Relaxed structures from a DFT study of the reaction O-H* + SiMe3(NEt2) → O-SiMe3* + HNEt2 (first ligand exchange) on α-cristobalite SiO2(101) with 4.9 single silanols per nm²

They can include metastable forms and reference structures, such as a clean host or a free molecule. Learned potentials proposed many of the starting structures, and made any amorphous part.

A slab (C3H24O64Si33), relaxed in r2SCAN+rVV10 with the first 40 atoms held:
124
Lattice="12.8567 0 0 -2.0524 12.6918 0 0 0 27.5" pbc="T T F"
H 7.08 2.814 6
H 3.353 5.987 6
H -0.375 9.16 6
H 8.755 12.333 6
H 1.73 0.184 6.474
H 10.859 3.357 6.474
H 7.132 6.53 6.474
H 3.405 9.703 6.474
O 5.86 1.102 7.332
O 2.133 4.275 7.332
O 11.262 7.448 7.332
O 7.535 10.621 7.332
Si 6.589 2.542 7.355
Si 2.862 5.715 7.355
Si -0.866 8.888 7.355
Si 8.264 12.061 7.355
Si 2.254 0.294 7.843
O 9.266 0.518 7.774
Si 11.383 3.467 7.843
O 5.539 3.691 7.774
Si 7.656 6.64 7.843
O 1.812 6.864 7.774
Si 3.929 9.813 7.843
O 10.942 10.037 7.774
O 0 2.816 7.898
O 9.129 5.989 7.898
O 5.402 9.162 7.898
O 1.675 12.335 7.898
Si 5.232 0.017 8.345
O 2.383 1.84 8.29
Si 1.505 3.19 8.345
O 11.512 5.013 8.29
Si 10.634 6.363 8.345
O 7.785 8.186 8.29
Si 6.907 9.536 8.345
O 4.058 11.358 8.29
O 7.806 2.577 8.414
O 4.078 5.75 8.414
O 0.351 8.923 8.414
O 9.48 12.096 8.414
Si 10.774 11.237 8.848
Si 9.108 1.719 8.853
O 10.408 2.677 8.864
Si 5.378 4.894 8.853
O 6.681 5.848 8.863
Si 1.65 8.065 8.853
O 2.952 9.02 8.864
O -0.775 12.188 8.866
O 5.255 0.63 9.84
O 1.526 3.821 9.83
O 10.667 7.009 9.821
O 6.93 10.182 9.821
O 10.525 10.654 10.332
O 8.935 1.15 10.354
O 5.193 4.334 10.358
O 1.459 7.489 10.351
O 9.223 5.327 11.219
O 5.475 8.518 11.231
Si 4.609 0.399 11.3
O 0.108 2.135 11.26
Si 0.871 3.563 11.278
Si 9.996 6.748 11.258
Si 6.265 9.934 11.264
O 1.735 11.696 11.29
O 3.618 1.633 11.632
O -0.154 4.762 11.625
O 8.964 7.94 11.598
O 5.252 11.139 11.613
Si 9.414 1.358 11.889
Si 5.683 4.549 11.888
Si 1.936 7.698 11.885
Si 11.049 10.824 11.851
O -0.342 10.17 11.988
O 10.884 0.74 12.138
O 7.153 3.931 12.123
O 3.41 7.091 12.124
O 9.535 2.924 12.266
O 5.798 6.114 12.272
O 2.041 9.259 12.279
O -1.659 12.382 12.252
O 5.768 0.4 12.429
Si 12.439 1.081 12.384
O 2.033 3.593 12.404
Si 8.701 4.3 12.365
O 11.155 6.765 12.388
Si 4.952 7.485 12.37
O 7.43 9.936 12.386
Si 1.168 10.619 12.36
Si 8.739 9.062 12.746
O 8.353 0.594 12.832
Si 3.375 2.765 12.763
O 4.636 3.772 12.845
Si -0.382 5.906 12.751
O 0.892 6.9 12.833
O 10.023 10.045 12.832
Si 5.059 12.252 12.78
O 8.918 5.002 13.822
O 5.143 8.189 13.83
O 1.265 11.277 13.82
O -0.178 1.73 13.859
H 0.733 1.706 14.179
O 3.037 2.083 14.203
H 9.812 4.935 14.184
O -0.732 5.221 14.187
H 6.044 8.184 14.182
O 8.396 8.337 14.163
H 4.853 10.577 14.236
O 4.902 11.539 14.225
H 8.724 7.44 14.29
H -0.282 4.401 14.413
H 3.635 1.401 14.525
H 1.296 8.402 15.122
H -1.265 10.088 15.184
H 2.879 9.137 15.368
Si 1.08 10.85 15.418
H -1.201 11.804 15.581
C 1.834 9.171 15.683
C -0.742 10.833 15.789
H 2.969 12.329 15.994
H 3.474 0.413 16.419
C 1.969 12.158 16.401
H 1.795 8.893 16.739
H -0.931 10.596 16.839
H 2.088 11.849 17.442

A slab (C3H24O64Si33), relaxed in r2SCAN+rVV10 with the first 40 atoms held:
124
Lattice="12.8567 0 0 -2.0524 12.6918 0 0 0 27.5" pbc="T T F"
H 7.08 2.814 6
H 3.353 5.987 6
H -0.375 9.16 6
H 8.755 12.333 6
H 1.73 0.184 6.474
H 10.859 3.357 6.474
H 7.132 6.53 6.474
H 3.405 9.703 6.474
O 5.86 1.102 7.332
O 2.133 4.275 7.332
O 11.262 7.448 7.332
O 7.535 10.621 7.332
Si 6.589 2.542 7.355
Si 2.862 5.715 7.355
Si -0.866 8.888 7.355
Si 8.264 12.061 7.355
Si 2.254 0.295 7.843
O 9.267 0.518 7.773
Si 11.383 3.467 7.843
O 5.539 3.691 7.773
Si 7.656 6.64 7.843
O 1.812 6.864 7.773
Si 3.929 9.813 7.843
O 10.941 10.037 7.773
O 0 2.816 7.898
O 9.129 5.989 7.898
O 5.402 9.162 7.898
O 1.675 12.335 7.898
Si 5.232 0.017 8.345
O 2.383 1.84 8.29
Si 1.505 3.19 8.345
O 11.512 5.013 8.29
Si 10.634 6.363 8.345
O 7.785 8.186 8.29
Si 6.907 9.536 8.345
O 4.058 11.358 8.29
O 7.806 2.577 8.414
O 4.078 5.75 8.414
O 0.351 8.923 8.414
O 9.481 12.096 8.414
Si 10.775 11.238 8.848
Si 9.108 1.72 8.852
O 10.408 2.678 8.863
Si 5.378 4.893 8.854
O 6.681 5.847 8.863
Si 1.649 8.065 8.853
O 2.952 9.019 8.864
O -0.774 12.188 8.866
O 5.251 0.621 9.843
O 1.532 3.832 9.823
O 10.67 7.01 9.82
O 6.923 10.176 9.825
O 10.529 10.663 10.335
O 8.942 1.154 10.355
O 5.192 4.326 10.357
O 1.448 7.495 10.353
O 0.136 2.121 11.238
O 9.215 5.332 11.21
O 5.473 8.515 11.245
Si 4.619 0.388 11.308
Si 0.879 3.56 11.266
Si 9.997 6.749 11.256
Si 6.264 9.93 11.273
O 1.758 11.677 11.322
O 3.613 1.611 11.637
O -0.166 4.742 11.614
O 8.972 7.945 11.597
O 5.256 11.14 11.624
Si 9.426 1.37 11.887
Si 5.679 4.536 11.889
Si 1.926 7.679 11.889
Si 11.051 10.83 11.855
O -0.339 10.176 11.99
O 10.899 0.758 12.136
O 7.153 3.926 12.122
O 3.403 7.072 12.106
O 9.543 2.937 12.264
O 5.79 6.102 12.271
O 2.027 9.233 12.317
O -1.654 12.385 12.271
O 5.782 0.402 12.43
Si 12.454 1.092 12.378
O 2.045 3.605 12.386
Si 8.698 4.307 12.361
O 11.156 6.755 12.385
Si 4.941 7.471 12.371
O 7.433 9.931 12.389
Si 1.17 10.605 12.383
Si -0.39 5.879 12.747
O 8.371 0.604 12.832
Si 3.369 2.752 12.758
O 4.637 3.75 12.846
O 0.889 6.866 12.833
Si 8.744 9.061 12.751
O 10.021 10.054 12.833
Si 5.079 12.262 12.787
O -0.157 1.774 13.84
O 8.915 5.018 13.814
O 5.097 8.158 13.84
O 1.263 11.248 13.858
H 0.762 1.775 14.144
O 2.995 2.067 14.19
H 9.811 4.962 14.172
O -0.745 5.177 14.174
H 5.994 8.217 14.194
O 8.417 8.332 14.167
O 4.967 11.573 14.245
H -0.369 4.307 14.345
H 8.711 7.419 14.271
H 4.669 10.659 14.284
H 3.471 1.27 14.443
H -0.221 8.645 14.675
H -1.345 9.951 15.054
H 2.916 9.079 15.257
C -0.415 9.471 15.365
Si 1.013 10.663 15.404
C 2.566 9.82 15.981
H 1.835 0.021 16.069
H 3.369 10.542 16.15
H -0.578 9.038 16.356
H 3.545 0.131 16.527
C 0.634 12.149 16.457
H 2.392 9.295 16.923
H 0.386 11.845 17.477
